Relaxed structures: amorphous SiO2/HfO2 with an oxide layer of 75% Gd and 25% Sc

Each slab has the added oxide between SiO2 below and HfO2 above. Learned potentials melted, quenched and relaxed it. DFT then relaxed only its middle, for up to 12 steps.

A slab (Gd6Hf24O108Sc2Si24), relaxed in r2SCAN:
164
Lattice="10.5 0 0 0 10.5 0 0 0 29" pbc="T T F"
O 7.371 4.934 5.249
O 4.651 5.591 5.221
O 6.246 7.569 5.436
O 1.428 1.684 5.497
O 9.384 2.866 5.491
O 2.756 3.813 5.457
Si 6.162 5.963 5.738
O 9.777 0.232 5.761
O 4.251 1.66 5.923
Si 3.29 5.213 6.04
Si 10.389 1.69 6.065
Si 2.782 2.344 6.145
O 6.855 2.518 6.101
Si 8.045 3.649 6.078
O 2.093 6.323 6.052
O 6.211 10.37 6.062
O 8.3 8.687 6.209
O 0.492 8.458 6.399
Si 6.706 8.83 6.382
Si 5.757 1.38 6.536
Si 9.676 9.382 6.645
Si 1.117 7.121 7.091
O 6.214 5.723 7.344
O 8.59 4.231 7.518
O 3.717 4.89 7.57
O 10.267 6.33 7.577
O 10.495 1.789 7.697
O 2.528 2.356 7.764
O 6.161 8.542 7.879
O 5.701 1.542 8.149
O 9.468 9.701 8.215
Si 9.78 4.975 8.343
O 0.676 4.146 8.381
Si 5.046 5.304 8.376
O 2.06 7.514 8.362
Si 1.121 2.605 8.538
O 5.43 4.01 9.228
Si 5.26 8.204 9.213
O 4.959 6.603 9.332
Si 5.63 2.438 9.489
O 3.757 8.778 9.631
O 9.222 5.349 9.787
Si 2.263 8.115 9.825
Si 9.963 9.398 9.762
O 1.096 9.244 9.987
O 1.312 2.361 10.111
O 9.301 7.992 10.207
O 4.373 1.788 10.261
O 6.204 8.851 10.359
O 6.896 2.41 10.523
O 9.538 0.15 10.705
Si 8.989 6.54 10.883
O 2.074 6.91 10.951
O 7.549 6.442 11.511
Si 1.453 2.652 11.695
Si 4.217 1.278 11.772
Si 5.675 9.028 11.866
O 10.196 6.261 11.977
O 4.505 10.208 11.958
O 1.563 4.299 12.096
Si 1.284 6.023 12.092
Si 9.562 0.726 12.24
O 2.799 1.899 12.242
Si 6.97 2.482 12.157
O 0.191 1.924 12.387
O 8.158 1.486 12.572
O 4.961 7.771 12.553
O 5.45 1.931 12.654
O 6.809 9.459 12.954
O 6.977 3.794 13.076
Gd 6.202 5.984 13.145
O 9.726 10.018 13.287
O 4.276 4.638 13.603
O 1.722 6.422 13.613
O 2.73 9.885 14.065
Sc 8.295 9.033 14.242
O 7.945 6.988 14.289
Sc 2.504 4.596 14.37
Gd 4.961 9.315 14.567
Gd 5.168 3.002 14.742
O 2.565 2.719 14.964
O 4.629 0.965 15.201
O 5.098 7.063 15.204
Gd 1.698 8.397 15.185
Hf 2.618 0.813 15.497
Hf 9.133 6.335 15.683
O 6.415 4.843 15.842
O 9.952 8.046 15.819
O 7.044 9.561 15.771
O 0.078 4.99 15.873
O 0.873 10.316 15.908
O 3.712 4.885 16.145
Si 5.091 5.798 16.139
O 3.6 9.176 16.302
O 8.577 0.717 17.722
O 2.519 0.816 17.688
O 8.869 5.981 17.666
Hf 6.989 9.937 17.698
O 5.155 5.963 17.798
Gd 10.381 9.731 17.76
O 5.297 0.553 17.919
O 5.153 3.299 17.867
Hf 0.177 4.664 17.866
O 1.884 5.857 17.939
O 1.829 8.61 17.951
Gd 7.11 4.451 18.106
O 1.615 3.316 18.205
Hf 3.695 9.615 18.207
O 9.21 3.375 18.349
Hf 3.441 4.4 18.265
O 8.341 8.572 18.336
O 5.593 8.587 18.381
Hf 2.012 1.697 19.39
Hf 8.666 1.736 19.42
Hf 5.304 1.876 19.405
Hf 1.76 7.231 19.412
Hf 5.179 7.053 19.508
Hf 8.943 7.086 19.463
O 0.107 0.835 19.7
O 7.013 2.939 19.66
O 3.563 2.975 19.746
O 3.524 8.197 19.741
O 0.032 8.251 19.674
O 0.019 5.667 19.785
O 7.063 6.04 19.828
O 7.076 0.415 19.895
O 3.635 5.658 19.887
O 3.578 0.426 19.952
O 5.323 1.65 21.546
O 8.831 1.653 21.544
O 1.828 6.9 21.548
O 5.326 6.901 21.548
O 8.829 6.903 21.545
O 1.828 1.651 21.552
O 1.826 4.378 21.741
O 5.324 4.379 21.737
O 8.825 4.381 21.738
O 1.829 9.626 21.739
O 5.325 9.629 21.744
O 8.828 9.633 21.74
Hf 0.079 0.249 22.032
Hf 3.576 0.247 22.037
Hf 7.076 0.246 22.031
Hf 0.075 5.497 22.031
Hf 3.575 5.498 22.033
Hf 7.075 5.498 22.031
Hf 1.826 2.913 23.133
Hf 5.324 2.912 23.127
Hf 8.826 2.911 23.126
Hf 1.826 8.162 23.131
Hf 5.326 8.162 23.132
Hf 8.827 8.165 23.128
O 0.076 1.623 23.503
O 3.577 1.624 23.506
O 7.077 1.623 23.497
O 0.077 6.874 23.5
O 3.576 6.873 23.503
O 7.078 6.873 23.5
O 0.074 4.064 23.557
O 3.576 4.065 23.559
O 7.073 4.062 23.553
O 0.077 9.316 23.557
O 3.575 9.314 23.564
O 7.077 9.314 23.556

A slab (Gd6Hf24O108Sc2Si24), relaxed in r2SCAN:
164
Lattice="10.5 0 0 0 10.5 0 0 0 29" pbc="T T F"
O 0.847 8.879 5.104
O 0.932 1.259 5.32
O 0.265 6.257 5.431
O 2.784 7.264 5.447
Si 1.23 7.497 5.875
O 1.045 3.868 6.025
Si 0.783 10.255 5.955
O 8.918 4.305 6.093
O 5.348 8.243 6.057
O 4.71 5.647 6.184
Si 10.377 4.962 6.338
Si 4.135 7.156 6.303
Si 1.398 2.364 6.449
O 9.794 10.191 6.552
O 8.168 1.87 6.675
O 4.761 0.127 6.841
O 2.973 2.084 6.75
O 6.418 3.913 6.871
Si 7.937 3.423 7.048
O 2.071 10.156 6.974
Si 5.804 9.42 7.125
O 7.31 9.97 7.056
Si 8.584 0.428 7.299
Si 3.33 0.616 7.38
Si 5.347 4.935 7.5
O 1.03 7.616 7.504
O 0.608 2.029 7.83
O 10.328 5.417 7.9
O 3.703 7.353 7.862
O 4.253 4.157 8.409
O 5.888 6.121 8.522
O 8.192 3.64 8.622
O 5.713 8.797 8.628
Si 0.256 6.779 8.669
O 9.165 0.664 8.82
Si 4.938 7.411 8.919
O 3.46 0.611 8.988
Si 0.089 1.29 9.19
O 10.016 7.952 9.529
O 1.487 6.256 9.689
O 0.837 10.489 9.81
Si 4.286 3.663 9.953
O 5.198 2.301 10.066
Si 8.765 3.299 10.123
O 10.195 2.508 10.172
O 3.993 7.406 10.241
Si 3.83 1.387 10.343
O 2.93 2.828 10.422
Si 0.236 9.114 10.529
Si 2.453 7.087 10.695
O 7.603 2.47 10.901
O 4.741 4.88 10.909
O 1.593 8.383 11.132
O 9.094 4.491 11.213
O 3.869 0.445 11.598
O 9.708 9.508 11.665
O 2.835 6.244 12.092
Si 4.501 5.873 12.186
Si 7.404 2.027 12.434
O 5.374 7.17 12.449
O 7.12 0.462 12.579
Si 9.308 4.119 12.803
O 8.776 2.572 13.193
Sc 8.462 9.575 13.163
O 6.119 2.648 13.262
O 0.338 4.167 13.301
Gd 4.8 0.527 13.516
O 4.782 4.921 13.469
O 7.828 7.729 13.53
O 8.226 5.029 13.607
O 1.018 1.204 14.111
O 3.748 2.558 14.099
Si 5.076 3.532 14.193
Gd 1.716 6.828 14.191
O 0.881 8.935 14.183
Hf 1.769 3.154 14.339
Si 8.255 6.434 14.416
Sc 5.661 7.754 14.353
O 3.19 10.199 14.605
Si 1.624 10.286 14.712
O 2.453 4.856 14.934
O 9.77 6.611 14.921
O 3.853 7.205 14.901
O 5.981 9.657 14.914
O 8.906 10.17 15.022
O 7.013 6.516 15.534
Gd 9.713 1.56 15.722
O 5.518 3.782 15.709
Gd 9.993 8.511 16.011
O 1.006 2.972 16.148
O 1.067 10.347 16.305
Gd 3.741 5.692 16.443
O 7.734 1.962 16.52
O 1.52 7.094 16.452
Gd 6.547 10.201 17.014
O 8.094 8.422 17.379
Hf 6.693 3.31 17.477
O 8.083 4.992 17.586
Hf 6.954 6.749 17.684
O 5.438 8.172 17.67
O 5.527 1.669 17.848
O 10.309 1.497 17.93
O 5.532 5.168 17.898
O 0.03 8.644 18.11
O 3.514 10.26 18.13
Hf 1.178 3.221 18.166
O 2.967 4.069 18.239
O 0.307 5.087 18.162
Hf 1.261 6.974 18.404
Hf 1.462 10.334 18.362
O 3.211 6.562 18.561
O 2.198 1.645 19.046
O 7.972 10.381 19.091
O 7.909 3.131 19.225
Hf 4.219 1.374 19.32
Hf 4.159 8.514 19.284
O 2.15 8.644 19.308
Hf 9.151 5.005 19.356
O 7.987 6.815 19.419
Hf 9.007 8.644 19.418
Hf 9.058 1.505 19.51
Hf 4.284 5.04 19.495
O 5.058 3.231 19.943
O 10.431 3.269 19.908
O 5.21 6.805 20.011
O 10.414 6.791 19.971
O 5.165 10.21 19.979
O 10.455 10.329 19.965
O 3.966 1.529 21.572
O 9.213 1.527 21.569
O 3.961 5.021 21.574
O 9.21 5.021 21.576
O 3.964 8.52 21.575
O 9.213 8.518 21.574
O 1.239 1.523 21.769
O 6.49 1.522 21.764
O 1.236 5.022 21.777
O 6.488 5.021 21.771
O 1.239 8.52 21.772
O 6.489 8.521 21.769
Hf 0.124 3.271 22.061
Hf 5.373 3.271 22.057
Hf 0.124 6.771 22.064
Hf 5.374 6.769 22.058
Hf 0.127 10.272 22.056
Hf 5.377 10.272 22.058
Hf 2.711 1.522 23.156
Hf 7.961 1.522 23.153
Hf 2.71 5.02 23.161
Hf 7.959 5.02 23.159
Hf 2.71 8.52 23.159
Hf 7.959 8.52 23.157
O 4.002 3.271 23.53
O 9.252 3.27 23.533
O 4.001 6.771 23.529
O 9.251 6.771 23.534
O 4.004 10.274 23.528
O 9.253 10.274 23.523
O 1.561 3.27 23.588
O 6.811 3.27 23.582
O 1.561 6.773 23.592
O 6.811 6.772 23.585
O 1.564 10.272 23.582
O 6.814 10.273 23.582
